Relaxed structures from a DFT study of HfCp(NMe2)3 adsorbed on bare Ta(110)

They can include metastable forms and reference structures, such as a clean host or a free molecule. Learned potentials proposed many of the starting structures, and made any amorphous part.

A slab (C11H23HfN3Ta64), relaxed in r2SCAN+rVV10 with the first 32 atoms held:
102
Lattice="11.4097 0 0 -3.8032 10.7572 0 0 0 31" pbc="T T F"
Ta 0.951 1.345 5
Ta 3.803 1.345 5
Ta 6.656 1.345 5
Ta 9.508 1.345 5
Ta 0 4.034 5
Ta 2.852 4.034 5
Ta 5.705 4.034 5
Ta 8.557 4.034 5
Ta -0.951 6.723 5
Ta 1.902 6.723 5
Ta 4.754 6.723 5
Ta 7.606 6.723 5
Ta -1.902 9.412 5
Ta 0.951 9.412 5
Ta 3.803 9.412 5
Ta 6.656 9.412 5
Ta 0 0 7.329
Ta 2.852 0 7.329
Ta 5.705 0 7.329
Ta 8.557 0 7.329
Ta -0.951 2.689 7.329
Ta 1.902 2.689 7.329
Ta 4.754 2.689 7.329
Ta 7.606 2.689 7.329
Ta -1.902 5.379 7.329
Ta 0.951 5.379 7.329
Ta 3.803 5.379 7.329
Ta 6.656 5.379 7.329
Ta -2.852 8.068 7.329
Ta 0 8.068 7.329
Ta 2.852 8.068 7.329
Ta 5.705 8.068 7.329
Ta 0.952 1.34 9.619
Ta 6.646 1.352 9.638
Ta 9.498 1.352 9.636
Ta 0.005 4.032 9.644
Ta 8.547 4.041 9.64
Ta -0.941 6.721 9.639
Ta -1.896 9.41 9.612
Ta 0.955 9.404 9.636
Ta 3.806 9.41 9.644
Ta 6.659 9.413 9.622
Ta 3.817 1.369 9.682
Ta 2.87 4.037 9.669
Ta 5.693 4.04 9.686
Ta 1.912 6.717 9.682
Ta 4.759 6.708 9.669
Ta 7.589 6.703 9.682
Ta 1.918 2.677 11.82
Ta 7.644 2.661 11.832
Ta -2.823 8.092 11.825
Ta 5.709 8.068 11.827
Ta -0.959 10.723 11.827
Ta 11.403 0.006 11.868
Ta -0.907 2.665 11.887
Ta -1.865 5.348 11.859
Ta 0.844 5.385 11.907
Ta -0.016 8.078 11.9
Ta 2.811 8.167 11.908
Ta 1.936 10.737 11.851
Ta 4.79 10.725 11.888
Ta 3.821 5.373 12.087
Ta 4.822 2.769 12.194
Ta 6.6 5.29 12.174
H 1.151 5.827 14.156
H 2.489 7.724 14.169
H 2.519 2.366 14.283
N 3.273 5.747 14.314
H 6.215 7.618 14.253
H 5.579 0.453 14.426
H 3.268 0.769 14.43
N 4.655 2.375 14.392
H 9.075 5.402 14.358
N 6.95 5.612 14.361
H 7.982 7.469 14.356
H 1.819 4.193 14.484
H 4.24 7.638 14.549
H 8.182 3.914 14.73
C 1.947 5.252 14.694
C 7.029 7.038 14.708
C 3.281 7.156 14.721
C 3.342 1.819 14.757
H 6.673 1.803 14.762
Hf 5.041 4.535 14.844
C 5.661 1.435 14.927
C 8.186 4.993 14.879
H 3.157 1.838 15.839
H 1.723 5.435 15.753
H 6.978 7.218 15.79
H 3.002 7.279 15.776
H 8.337 5.213 15.944
H 5.51 1.251 15.998
H 6.921 3.189 17.111
C 6.051 3.83 17.116
H 4.363 2.392 17.237
C 4.703 3.411 17.174
C 3.881 4.55 17.188
C 6.052 5.241 17.151
C 4.722 5.691 17.172
H 6.925 5.868 17.191
H 4.41 6.722 17.225
H 2.804 4.543 17.257

A slab (C11H23HfN3Ta64), relaxed in r2SCAN+rVV10 with the first 32 atoms held:
102
Lattice="11.4097 0 0 -3.8032 10.7572 0 0 0 31" pbc="T T F"
Ta 0.951 1.345 5
Ta 3.803 1.345 5
Ta 6.656 1.345 5
Ta 9.508 1.345 5
Ta 0 4.034 5
Ta 2.852 4.034 5
Ta 5.705 4.034 5
Ta 8.557 4.034 5
Ta -0.951 6.723 5
Ta 1.902 6.723 5
Ta 4.754 6.723 5
Ta 7.606 6.723 5
Ta -1.902 9.412 5
Ta 0.951 9.412 5
Ta 3.803 9.412 5
Ta 6.656 9.412 5
Ta 0 0 7.329
Ta 2.852 0 7.329
Ta 5.705 0 7.329
Ta 8.557 0 7.329
Ta -0.951 2.689 7.329
Ta 1.902 2.689 7.329
Ta 4.754 2.689 7.329
Ta 7.606 2.689 7.329
Ta -1.902 5.379 7.329
Ta 0.951 5.379 7.329
Ta 3.803 5.379 7.329
Ta 6.656 5.379 7.329
Ta -2.852 8.068 7.329
Ta 0 8.068 7.329
Ta 2.852 8.068 7.329
Ta 5.705 8.068 7.329
Ta 0.952 1.347 9.641
Ta 3.808 1.337 9.637
Ta 9.504 1.358 9.635
Ta -0.009 4.037 9.637
Ta 2.844 4.022 9.586
Ta 8.546 4.04 9.646
Ta -1.889 9.413 9.635
Ta 0.959 9.404 9.646
Ta 6.662 9.422 9.631
Ta 6.656 1.344 9.652
Ta 5.699 4.035 9.652
Ta -0.952 6.724 9.652
Ta 1.904 6.717 9.651
Ta 4.749 6.717 9.693
Ta 7.601 6.72 9.682
Ta 3.802 9.405 9.682
Ta 2.82 0.021 11.888
Ta 8.513 0.077 11.859
Ta 4.797 2.626 11.874
Ta -0.92 2.666 11.888
Ta 1.925 2.723 11.868
Ta 7.64 2.712 11.899
Ta 3.738 5.286 11.913
Ta 9.522 5.322 11.88
Ta 0.878 5.4 11.876
Ta -2.765 8.052 11.861
Ta 0.008 8.108 11.9
Ta 1.843 10.749 11.878
Ta 7.582 10.722 11.869
Ta 6.599 5.381 12.006
Ta 2.87 8.012 12.006
Ta 5.776 8.171 12.046
C 4.993 5.721 13.819
C 3.72 6.605 13.824
C 6.181 6.676 13.937
C 4.22 8.046 13.929
C 5.667 8.033 14.243
H 7.099 6.342 14.423
H 3.602 8.803 14.411
H 4.965 4.831 14.452
H 2.913 6.266 14.485
H 6.178 8.798 14.811
H 3.533 3.199 15.632
H 2.039 7.925 15.958
H 5.19 3.627 16.109
Hf 4.758 6.649 16.157
H 7.533 8.021 16.245
C 4.143 3.653 16.429
H 2.446 9.602 16.352
H 8.535 6.591 16.536
H 1.642 4.584 16.601
N 3.714 5.007 16.744
C 2.463 8.57 16.736
C 7.708 7.195 16.938
N 6.512 6.397 17.145
N 3.801 8.151 17.114
H 4.065 3.005 17.313
C 2.376 4.998 17.308
H 2.064 6.007 17.578
H 1.776 8.531 17.594
H 7.579 4.671 17.752
H 4.386 10.049 17.844
H 8.056 7.633 17.884
C 6.781 5.34 18.107
H 2.338 4.379 18.215
C 4.336 8.998 18.163
H 5.885 4.748 18.29
H 5.34 8.674 18.44
H 7.113 5.761 19.066
H 3.706 8.961 19.064

The free adsorbate (C11H23HfN3), relaxed in r2SCAN+rVV10:
38
C11H23HfN3
Hf -0.011 -0.036 0.312
C -0.066 -1.348 2.487
C 1.146 -0.622 2.516
C 0.831 0.757 2.595
C -0.574 0.884 2.605
C -1.13 -0.418 2.531
H -0.162 -2.42 2.417
H 2.136 -1.051 2.484
H 1.541 1.57 2.623
H -1.132 1.807 2.646
H -2.185 -0.651 2.515
C 0.477 -2.401 -1.678
N -0.368 -1.779 -0.68
C -1.5 -2.622 -0.362
H 0.857 -3.376 -1.337
H -0.074 -2.58 -2.614
H 1.335 -1.767 -1.905
H -2.148 -2.151 0.382
H -2.117 -2.818 -1.251
H -1.187 -3.601 0.036
C 1.7 1.055 -1.858
N 1.757 0.625 -0.468
C 3.095 0.808 0.046
H 0.696 0.926 -2.268
H 1.972 2.117 -1.962
H 2.398 0.478 -2.482
H 3.411 1.861 -0.02
H 3.166 0.5 1.087
H 3.827 0.221 -0.528
C -1.365 2.622 -0.278
N -1.387 1.203 -0.558
C -2.49 0.856 -1.424
H -1.301 3.212 -1.205
H -2.269 2.958 0.257
H -0.498 2.889 0.334
H -2.48 -0.211 -1.648
H -2.437 1.402 -2.379
H -3.464 1.102 -0.971

A slab (C11H23HfN3Ta64), relaxed in rev-vdW-DF2 with the first 32 atoms held:
102
Lattice="11.4314 0 0 -3.8105 10.7776 0 0 0 31.0589" pbc="T T F"
Ta 0.953 1.348 5.009
Ta 3.81 1.348 5.009
Ta 6.669 1.348 5.009
Ta 9.526 1.348 5.009
Ta 0 4.042 5.009
Ta 2.857 4.042 5.009
Ta 5.716 4.042 5.009
Ta 8.573 4.042 5.009
Ta -0.953 6.736 5.009
Ta 1.906 6.736 5.009
Ta 4.763 6.736 5.009
Ta 7.621 6.736 5.009
Ta -1.906 9.43 5.009
Ta 0.953 9.43 5.009
Ta 3.81 9.43 5.009
Ta 6.669 9.43 5.009
Ta 0 0 7.343
Ta 2.857 0 7.343
Ta 5.716 0 7.343
Ta 8.573 0 7.343
Ta -0.953 2.694 7.343
Ta 1.906 2.694 7.343
Ta 4.763 2.694 7.343
Ta 7.621 2.694 7.343
Ta -1.906 5.389 7.343
Ta 0.953 5.389 7.343
Ta 3.81 5.389 7.343
Ta 6.669 5.389 7.343
Ta -2.857 8.083 7.343
Ta 0 8.083 7.343
Ta 2.857 8.083 7.343
Ta 5.716 8.083 7.343
Ta 0.954 1.344 9.64
Ta -1.903 9.427 9.63
Ta 6.672 9.429 9.639
Ta 3.826 1.375 9.696
Ta 6.656 1.357 9.663
Ta 9.514 1.355 9.659
Ta 0.006 4.041 9.663
Ta 2.882 4.047 9.695
Ta 5.706 4.05 9.706
Ta 8.559 4.048 9.663
Ta -0.94 6.734 9.653
Ta 1.919 6.726 9.697
Ta 4.767 6.71 9.693
Ta 7.6 6.711 9.697
Ta 0.958 9.421 9.655
Ta 3.814 9.424 9.663
Ta 1.913 2.695 11.843
Ta -2.841 8.093 11.842
Ta 5.723 8.064 11.842
Ta -0.958 10.752 11.838
Ta 11.427 -0.001 11.886
Ta -0.914 2.673 11.903
Ta 7.653 2.666 11.868
Ta -1.87 5.372 11.864
Ta 0.862 5.402 11.918
Ta -0.014 8.094 11.922
Ta 2.815 8.165 11.911
Ta 4.795 10.748 11.904
Ta 1.935 10.752 11.872
Ta 3.832 5.38 12.148
Ta 4.823 2.772 12.213
Ta 6.619 5.302 12.226
H 1.179 5.857 14.221
H 2.5 2.381 14.315
H 2.572 7.752 14.253
H 5.53 0.381 14.413
H 3.216 0.748 14.396
N 4.644 2.332 14.417
H 9.118 5.244 14.412
N 6.993 5.537 14.436
N 3.308 5.747 14.389
H 6.316 7.574 14.412
H 8.084 7.368 14.459
H 1.823 4.208 14.568
H 4.33 7.618 14.617
H 8.166 3.77 14.728
H 6.663 1.714 14.771
C 3.317 1.79 14.767
C 1.968 5.274 14.774
C 7.125 6.954 14.835
C 3.353 7.159 14.804
C 5.636 1.362 14.935
Hf 5.057 4.489 14.905
C 8.21 4.85 14.926
H 1.749 5.469 15.842
H 3.136 1.765 15.858
H 7.115 7.091 15.932
H 3.09 7.282 15.873
H 5.482 1.156 16.011
H 8.37 5.019 16.008
H 6.899 3.035 17.166
C 4.678 3.33 17.222
C 6.044 3.708 17.177
C 6.092 5.122 17.233
H 4.303 2.315 17.272
H 2.807 4.53 17.322
C 3.89 4.5 17.253
C 4.772 5.617 17.257
H 6.991 5.723 17.292
H 4.492 6.664 17.326

A slab (C11H23HfN3Ta64), relaxed in vdW-DF2 with the first 32 atoms held:
102
Lattice="11.7143 0 0 -3.9048 11.0444 0 0 0 31.8277" pbc="T T F"
Ta 0.976 1.381 5.133
Ta 3.905 1.381 5.133
Ta 6.834 1.381 5.133
Ta 9.762 1.381 5.133
Ta 0 4.142 5.133
Ta 2.928 4.142 5.133
Ta 5.857 4.142 5.133
Ta 8.786 4.142 5.133
Ta -0.976 6.902 5.133
Ta 1.953 6.902 5.133
Ta 4.881 6.902 5.133
Ta 7.809 6.902 5.133
Ta -1.953 9.663 5.133
Ta 0.976 9.663 5.133
Ta 3.905 9.663 5.133
Ta 6.834 9.663 5.133
Ta 0 0 7.525
Ta 2.928 0 7.525
Ta 5.857 0 7.525
Ta 8.786 0 7.525
Ta -0.976 2.761 7.525
Ta 1.953 2.761 7.525
Ta 4.881 2.761 7.525
Ta 7.809 2.761 7.525
Ta -1.953 5.523 7.525
Ta 0.976 5.523 7.525
Ta 3.905 5.523 7.525
Ta 6.834 5.523 7.525
Ta -2.928 8.283 7.525
Ta 0 8.283 7.525
Ta 2.928 8.283 7.525
Ta 5.857 8.283 7.525
Ta 0.979 1.378 9.877
Ta 3.919 1.414 9.937
Ta 6.82 1.392 9.897
Ta 9.749 1.39 9.901
Ta 0.009 4.139 9.901
Ta 2.964 4.156 9.938
Ta 8.771 4.152 9.896
Ta -0.967 6.903 9.888
Ta 1.962 6.896 9.926
Ta 4.879 6.864 9.939
Ta 7.782 6.879 9.938
Ta -1.953 9.665 9.868
Ta 0.979 9.655 9.887
Ta 3.91 9.657 9.901
Ta 6.837 9.664 9.877
Ta 5.848 4.149 9.976
Ta 1.987 2.765 12.122
Ta 7.831 2.753 12.14
Ta -1.92 5.516 12.147
Ta -2.91 8.297 12.126
Ta 5.865 8.253 12.118
Ta -0.984 11.026 12.128
Ta 1.969 11.013 12.142
Ta 11.711 0.005 12.175
Ta -0.939 2.744 12.192
Ta 0.885 5.539 12.176
Ta -0.013 8.293 12.207
Ta 2.882 8.362 12.178
Ta 4.911 11.016 12.19
Ta 3.944 5.488 12.5
Ta 4.943 2.833 12.585
Ta 6.787 5.443 12.585
H 2.709 7.872 14.727
H 1.289 5.848 14.774
H 5.919 0.522 14.878
H 3.504 0.771 14.928
N 4.884 2.41 14.885
H 9.273 5.399 14.927
N 7.141 5.687 14.888
N 3.433 5.857 14.875
H 8.192 7.553 14.906
H 6.437 7.721 14.902
H 2.735 2.357 14.964
H 2.006 4.27 15.139
H 4.435 7.744 15.112
H 6.96 1.918 15.161
H 8.338 3.933 15.231
C 3.589 1.788 15.33
C 2.101 5.338 15.319
C 7.26 7.128 15.299
C 3.463 7.294 15.29
C 5.978 1.5 15.377
Hf 5.203 4.606 15.377
C 8.372 5.005 15.42
H 3.519 1.724 16.421
H 1.933 5.537 16.385
H 7.275 7.246 16.387
H 3.206 7.409 16.35
H 5.894 1.319 16.454
H 8.486 5.179 16.496
C 4.971 3.381 17.818
H 7.204 3.392 17.777
C 6.274 3.941 17.772
C 4.028 4.434 17.841
C 6.131 5.355 17.826
H 4.742 2.332 17.871
H 2.958 4.319 17.906
C 4.751 5.663 17.854
H 6.935 6.067 17.893
H 4.33 6.652 17.936
